Relaxed surfaces of CuLiNiMn3O8 (P213)

Miller indices refer to the conventional cell with roughly a = 8.2 Å. A slab's termination, or an adsorbate's site, needn't be the most stable one. Unless it was free, the lattice is the bulk crystal's, which may come from another functional.

A (100) slab (4 Cu, 4 Li, 12 Mn, 4 Ni and 32 O atoms, net moment 28 μB), relaxed in r2SCAN+U:
56
Lattice="8.2288 0 0 0 8.2288 0 0 0 22.4565" pbc="T T F"
Li 6.682 1.673 7.726
O 2.887 3.001 8.131
O 7.418 3.286 8.124
O 5.359 5.271 8.102
O 7.086 7.088 8.054
O 1.04 1.29 8.189
Mn 7.243 5.196 8.193
Mn 5.185 7.161 8.228
O 5.115 0.875 8.325
Ni 3.041 1.037 8.251
O 0.957 5.043 8.34
Mn 1.089 3.114 8.36
O 3.292 7.248 8.375
Cu 4.176 4.073 8.902
Cu 0.055 8.169 9.03
O 3.228 0.867 10.239
Mn 5.113 1.022 10.229
Ni 7.189 3.16 10.217
O 1.003 3.284 10.154
Mn 1.034 5.198 10.232
O 7.429 5.165 10.245
O 1.22 7.096 10.222
Mn 3.146 7.223 10.231
O 7.023 1.088 10.306
O 5.143 2.937 10.264
O 3.006 5.29 10.313
O 5.025 7.358 10.303
Li 2.038 2.04 11.203
Li 6.163 6.159 11.261
O 0.78 1.05 12.217
Mn 7.183 1.088 12.233
O 5.208 1.174 12.154
O 6.998 2.986 12.248
Mn 5.066 3.103 12.238
O 3.188 3.241 12.16
O 4.984 4.979 12.223
Mn 3.097 5.134 12.235
O 1.191 5.202 12.161
O 3.071 7.049 12.205
Ni 1.027 7.279 12.253
O 7.215 7.397 12.31
Cu 8.157 4.053 13.458
Cu 4.043 8.2 13.553
O 7.251 0.928 14.127
O 4.923 3.127 14.094
O 3.1 4.988 14.143
Mn 7.12 7.226 14.102
Ni 5.17 5.153 14.207
Mn 0.963 1.078 14.295
Mn 3.026 3.043 14.25
O 7.153 5.4 14.265
O 5.325 7.121 14.322
O 2.853 1.154 14.362
O 1.125 2.972 14.422
O 0.79 7.395 14.355
Li 1.611 5.845 14.783

A (100) slab with CO added as an adsorbate (1 C, 4 Cu, 4 Li, 12 Mn, 4 Ni and 33 O atoms, net moment 28 μB), relaxed in r2SCAN+U with the first 15 atoms held:
58
Lattice="8.2288 0 0 0 8.2288 0 0 0 22.4565" pbc="T T F"
Li 6.6 1.732 6.401
O 7.416 3.283 6.841
O 5.354 5.269 6.825
O 7.082 7.084 6.781
O 1.054 1.287 6.925
O 2.885 3.006 6.865
Mn 7.242 5.194 6.91
Mn 5.182 7.157 6.948
Ni 3.041 1.04 6.987
O 5.109 0.873 7.05
Mn 1.088 3.11 7.086
O 0.955 5.041 7.064
O 3.289 7.244 7.098
Cu 4.157 4.094 7.646
Cu 0.032 8.185 7.742
Ni 7.185 3.16 8.938
O 0.998 3.281 8.879
O 1.219 7.093 8.939
O 3.228 0.863 8.97
Mn 5.112 1.021 8.955
O 7.022 1.084 9.025
O 5.144 2.939 8.993
Mn 1.033 5.199 8.955
O 7.43 5.161 8.974
O 3.012 5.287 9.042
Mn 3.145 7.217 8.955
O 5.025 7.353 9.027
Li 2.041 2.041 9.926
Li 6.156 6.142 10.002
O 0.777 1.044 10.932
Mn 7.18 1.079 10.948
O 5.205 1.17 10.871
O 3.189 3.241 10.881
O 1.193 5.199 10.886
O 3.068 7.048 10.932
O 6.991 2.973 10.968
Mn 5.066 3.101 10.969
O 4.988 4.978 11.017
Mn 3.106 5.133 10.976
Ni 1.026 7.277 10.965
O 7.214 7.39 11.021
Cu 8.171 4.05 12.128
Cu 4.034 8.178 12.281
O 7.247 0.918 12.842
O 4.905 3.081 12.818
Mn 7.12 7.22 12.808
O 3.076 4.968 12.87
Mn 0.956 1.066 13.008
Mn 3.011 3.023 12.956
O 7.193 5.397 12.975
O 5.334 7.118 13.046
O 2.844 1.139 13.088
O 1.114 2.96 13.12
Ni 5.157 5.11 13.071
O 0.788 7.392 13.071
Li 1.503 5.769 13.438
C 5.444 4.882 15.042
O 5.891 4.655 16.051

A (100) slab with CO added as an adsorbate (1 C, 4 Cu, 4 Li, 12 Mn, 4 Ni and 33 O atoms, net moment 28 μB), relaxed in r2SCAN+U with the first 15 atoms held:
58
Lattice="8.2288 0 0 0 8.2288 0 0 0 22.4565" pbc="T T F"
Li 6.6 1.732 6.401
O 7.416 3.283 6.841
O 5.354 5.269 6.825
O 7.082 7.084 6.781
O 1.054 1.287 6.925
O 2.885 3.006 6.865
Mn 7.242 5.194 6.91
Mn 5.182 7.157 6.948
Ni 3.041 1.04 6.987
O 5.109 0.873 7.05
Mn 1.088 3.11 7.086
O 0.955 5.041 7.064
O 3.289 7.244 7.098
Cu 4.157 4.094 7.646
Cu 0.032 8.185 7.742
O 0.999 3.281 8.878
O 1.215 7.094 8.942
O 3.229 0.863 8.972
Mn 5.116 1.019 8.956
O 7.024 1.084 9.035
O 5.147 2.933 8.993
Ni 7.189 3.161 8.95
Mn 1.027 5.199 8.953
O 7.426 5.163 8.968
O 3.002 5.284 9.034
Mn 3.141 7.218 8.954
O 5.023 7.353 9.028
Li 2.039 2.044 9.93
Li 6.172 6.157 9.988
O 0.784 1.039 10.938
O 5.212 1.175 10.881
O 3.19 3.237 10.89
O 4.979 4.978 10.938
O 1.184 5.193 10.873
O 3.065 7.045 10.931
Mn 7.188 1.092 10.965
O 7.006 2.988 10.986
Mn 5.075 3.106 10.962
Mn 3.091 5.126 10.958
Ni 1.019 7.265 10.975
O 7.209 7.396 11.044
Cu 8.226 4.123 12.22
Cu 4.07 8.224 12.232
O 4.922 3.128 12.82
Mn 7.131 7.22 12.834
O 7.259 0.926 12.857
O 3.105 4.991 12.86
Ni 5.17 5.152 12.915
Mn 0.967 1.077 13.005
Mn 3.029 3.046 12.977
O 7.125 5.405 12.979
O 2.865 1.146 13.101
O 1.137 2.957 13.13
O 5.32 7.131 13.056
O 0.797 7.392 13.077
Li 2.119 6.299 13.694
C 3.364 7.422 15.262
O 3.962 8.038 15.988

A (100) slab with CO added as an adsorbate (1 C, 4 Cu, 4 Li, 12 Mn, 4 Ni and 33 O atoms, net moment 28 μB), relaxed in r2SCAN+U with the first 15 atoms held:
58
Lattice="8.2288 0 0 0 8.2288 0 0 0 22.4565" pbc="T T F"
Li 6.6 1.732 6.401
O 7.416 3.283 6.841
O 5.354 5.269 6.825
O 7.082 7.084 6.781
O 1.054 1.287 6.925
O 2.885 3.006 6.865
Mn 7.242 5.194 6.91
Mn 5.182 7.157 6.948
Ni 3.041 1.04 6.987
O 5.109 0.873 7.05
Mn 1.088 3.11 7.086
O 0.955 5.041 7.064
O 3.289 7.244 7.098
Cu 4.157 4.094 7.646
Cu 0.032 8.185 7.742
Ni 7.184 3.16 8.938
O 0.997 3.28 8.879
O 1.217 7.092 8.94
O 3.227 0.862 8.969
Mn 5.111 1.02 8.956
O 7.021 1.084 9.025
O 5.143 2.938 8.994
Mn 1.031 5.198 8.956
O 7.428 5.161 8.973
O 3.012 5.286 9.042
Mn 3.144 7.216 8.955
O 5.023 7.352 9.027
Li 2.039 2.039 9.926
Li 6.154 6.139 10.002
O 0.776 1.042 10.932
Mn 7.178 1.078 10.948
O 5.204 1.169 10.871
O 3.187 3.239 10.88
O 1.191 5.196 10.884
O 3.065 7.047 10.932
O 6.991 2.972 10.969
Mn 5.064 3.1 10.969
O 4.986 4.977 11.022
Mn 3.103 5.131 10.974
Ni 1.023 7.273 10.966
O 7.211 7.388 11.02
Cu 8.161 4.045 12.139
Cu 4.03 8.178 12.279
O 7.243 0.917 12.842
O 4.901 3.079 12.819
Mn 7.114 7.219 12.808
O 3.07 4.966 12.87
Mn 0.952 1.064 13.008
Mn 3.007 3.021 12.955
O 7.186 5.397 12.978
O 5.328 7.119 13.045
O 2.84 1.137 13.088
O 1.109 2.958 13.125
Ni 5.149 5.11 13.074
O 0.784 7.39 13.07
Li 1.51 5.777 13.448
C 5.402 4.909 15.048
O 5.81 4.716 16.081

A (100) slab with H2O added as an adsorbate (4 Cu, 2 H, 4 Li, 12 Mn, 4 Ni and 33 O atoms, net moment 30 μB), relaxed in r2SCAN+U with the first 15 atoms held:
59
Lattice="8.2288 0 0 0 8.2288 0 0 0 22.4565" pbc="T T F"
Li 6.6 1.732 6.401
O 7.416 3.283 6.841
O 5.354 5.269 6.825
O 7.082 7.084 6.781
O 1.054 1.287 6.925
O 2.885 3.006 6.865
Mn 7.242 5.194 6.91
Mn 5.182 7.157 6.948
Ni 3.041 1.04 6.987
O 5.109 0.873 7.05
Mn 1.088 3.11 7.086
O 0.955 5.041 7.064
O 3.289 7.244 7.098
Cu 4.157 4.094 7.646
Cu 0.032 8.185 7.742
O 0.997 3.281 8.878
O 1.211 7.093 8.944
O 3.232 0.862 8.975
Mn 5.12 1.021 8.955
O 7.03 1.087 9.039
O 5.148 2.936 8.997
Ni 7.189 3.164 8.952
Mn 1.024 5.198 8.954
O 7.423 5.165 8.968
O 2.996 5.278 9.033
Mn 3.137 7.212 8.951
O 5.024 7.355 9.029
Li 2.044 2.052 9.93
Li 6.175 6.163 9.992
O 0.798 1.038 10.943
O 5.222 1.185 10.88
O 3.196 3.232 10.908
O 4.973 4.988 10.938
O 1.176 5.19 10.878
O 3.059 7.04 10.912
Mn 7.206 1.103 10.969
O 7.014 2.998 10.99
Mn 5.078 3.119 10.968
Mn 3.081 5.123 10.962
Ni 1.023 7.261 10.981
O 7.21 7.406 11.062
Cu 4.098 0.042 12.156
Cu 8.216 4.133 12.246
O 4.939 3.162 12.829
O 7.271 0.94 12.864
O 3.107 5.006 12.864
Ni 5.155 5.179 12.915
Mn 7.139 7.243 12.853
Mn 0.984 1.082 13.031
Mn 3.043 3.063 13.02
O 7.094 5.426 12.988
O 1.143 2.965 13.137
O 5.287 7.155 13.088
O 0.796 7.389 13.075
O 2.897 1.157 13.235
Li 2.127 6.304 13.827
H 3.093 0.014 14.655
H 4.17 7.198 14.698
O 3.262 7.344 15.01

A (100) slab with H2O added as an adsorbate (4 Cu, 2 H, 4 Li, 12 Mn, 4 Ni and 33 O atoms, net moment 28 μB), relaxed in r2SCAN+U with the first 15 atoms held:
59
Lattice="8.2288 0 0 0 8.2288 0 0 0 22.4565" pbc="T T F"
Li 6.6 1.732 6.401
O 7.416 3.283 6.841
O 5.354 5.269 6.825
O 7.082 7.084 6.781
O 1.054 1.287 6.925
O 2.885 3.006 6.865
Mn 7.242 5.194 6.91
Mn 5.182 7.157 6.948
Ni 3.041 1.04 6.987
O 5.109 0.873 7.05
Mn 1.088 3.11 7.086
O 0.955 5.041 7.064
O 3.289 7.244 7.098
Cu 4.157 4.094 7.646
Cu 0.032 8.185 7.742
O 0.998 3.28 8.878
O 1.215 7.093 8.943
O 3.23 0.862 8.972
Mn 5.117 1.019 8.955
O 7.026 1.083 9.036
O 5.147 2.932 8.992
Ni 7.189 3.161 8.951
Mn 1.027 5.198 8.953
O 7.426 5.162 8.967
O 3 5.283 9.034
Mn 3.141 7.215 8.953
O 5.024 7.353 9.028
Li 2.04 2.046 9.93
Li 6.174 6.156 9.989
O 0.788 1.037 10.94
O 5.215 1.177 10.882
O 3.191 3.235 10.894
O 4.977 4.98 10.938
O 1.182 5.19 10.873
O 3.065 7.043 10.927
Mn 7.192 1.093 10.965
O 7.008 2.988 10.985
Mn 5.077 3.108 10.962
Mn 3.088 5.125 10.964
Ni 1.022 7.26 10.98
O 7.207 7.396 11.049
Cu 0.007 4.13 12.226
Cu 4.081 8.226 12.19
O 4.926 3.132 12.819
Mn 7.144 7.221 12.84
O 7.264 0.927 12.858
O 3.102 4.994 12.859
Ni 5.172 5.15 12.913
Mn 0.971 1.076 13.004
Mn 3.032 3.054 12.986
O 7.125 5.408 12.979
O 2.876 1.15 13.124
O 1.139 2.955 13.127
O 5.32 7.139 13.073
O 0.801 7.388 13.073
Li 2.106 6.272 13.817
H 4.177 7.176 14.635
H 3.089 8.21 14.685
O 3.277 7.303 14.987

A (100) slab (4 Cu, 4 Li, 12 Mn, 4 Ni and 32 O atoms, net moment 28 μB), relaxed in r2SCAN+U with the first 15 atoms held:
56
Lattice="8.2288 0 0 0 8.2288 0 0 0 22.4565" pbc="T T F"
Li 6.6 1.732 6.401
O 7.416 3.283 6.841
O 5.354 5.269 6.825
O 7.082 7.084 6.781
O 1.054 1.287 6.925
O 2.885 3.006 6.865
Mn 7.242 5.194 6.91
Mn 5.182 7.157 6.948
Ni 3.041 1.04 6.987
O 5.109 0.873 7.05
Mn 1.088 3.11 7.086
O 0.955 5.041 7.064
O 3.289 7.244 7.098
Cu 4.157 4.094 7.646
Cu 0.032 8.185 7.742
Ni 7.187 3.159 8.942
O 0.998 3.281 8.879
O 1.215 7.094 8.942
O 3.229 0.863 8.97
Mn 5.114 1.018 8.957
O 7.024 1.081 9.031
O 5.145 2.931 8.99
Mn 1.028 5.199 8.955
O 7.428 5.161 8.97
O 3.003 5.285 9.035
Mn 3.142 7.218 8.954
O 5.024 7.352 9.026
Li 2.042 2.043 9.93
Li 6.171 6.158 9.988
O 0.783 1.044 10.937
O 5.209 1.171 10.88
O 3.191 3.239 10.886
O 4.985 4.977 10.944
O 1.189 5.197 10.885
O 3.069 7.047 10.926
Mn 7.187 1.085 10.958
O 7 2.98 10.972
Mn 5.071 3.101 10.96
Mn 3.1 5.131 10.96
Ni 1.027 7.275 10.973
O 7.215 7.394 11.038
Cu 8.19 4.076 12.167
Cu 4.049 8.201 12.276
O 4.927 3.129 12.816
Mn 7.127 7.228 12.829
O 7.257 0.927 12.852
O 3.105 4.989 12.865
Ni 5.176 5.151 12.927
Mn 0.97 1.079 13.012
Mn 3.034 3.043 12.972
O 7.16 5.401 12.983
O 2.86 1.155 13.089
O 1.134 2.971 13.128
O 5.33 7.118 13.052
O 0.797 7.395 13.079
Li 1.622 5.852 13.522
